Relaxed crystal structures

Sc12Co6Al (Im-3), relaxed in r2SCAN:
{"group": "Im-3", "cell": {"a": 8.96}, "sites": [["Sc", "24g", 0, 0.1942, 0.295], ["Co", "12e", 0.1198, 0, 0.5], ["Al", "2a", 0, 0, 0]]}

Sc4FeAl3 (P4/mmm), relaxed in r2SCAN:
{"group": "P4/mmm", "cell": {"a": 3.302, "c": 13.607}, "sites": [["Sc", "2g", 0, 0, 0.1094], ["Sc", "2g", 0, 0, 0.3695], ["Fe", "1c", 0.5, 0.5, 0], ["Al", "1d", 0.5, 0.5, 0.5], ["Al", "2h", 0.5, 0.5, 0.2387]]}

Sc4FeAl3 (Im-3m), relaxed in r2SCAN:
{"group": "Im-3m", "cell": {"a": 6.687}, "sites": [["Sc", "8c", 0.25, 0.25, 0.25], ["Fe", "2a", 0, 0, 0], ["Al", "6b", 0, 0.5, 0.5]]}

Sc4CoZn3 (Im-3m), relaxed in r2SCAN:
{"group": "Im-3m", "cell": {"a": 6.588}, "sites": [["Sc", "8c", 0.25, 0.25, 0.25], ["Co", "2a", 0, 0, 0], ["Zn", "6b", 0, 0.5, 0.5]]}
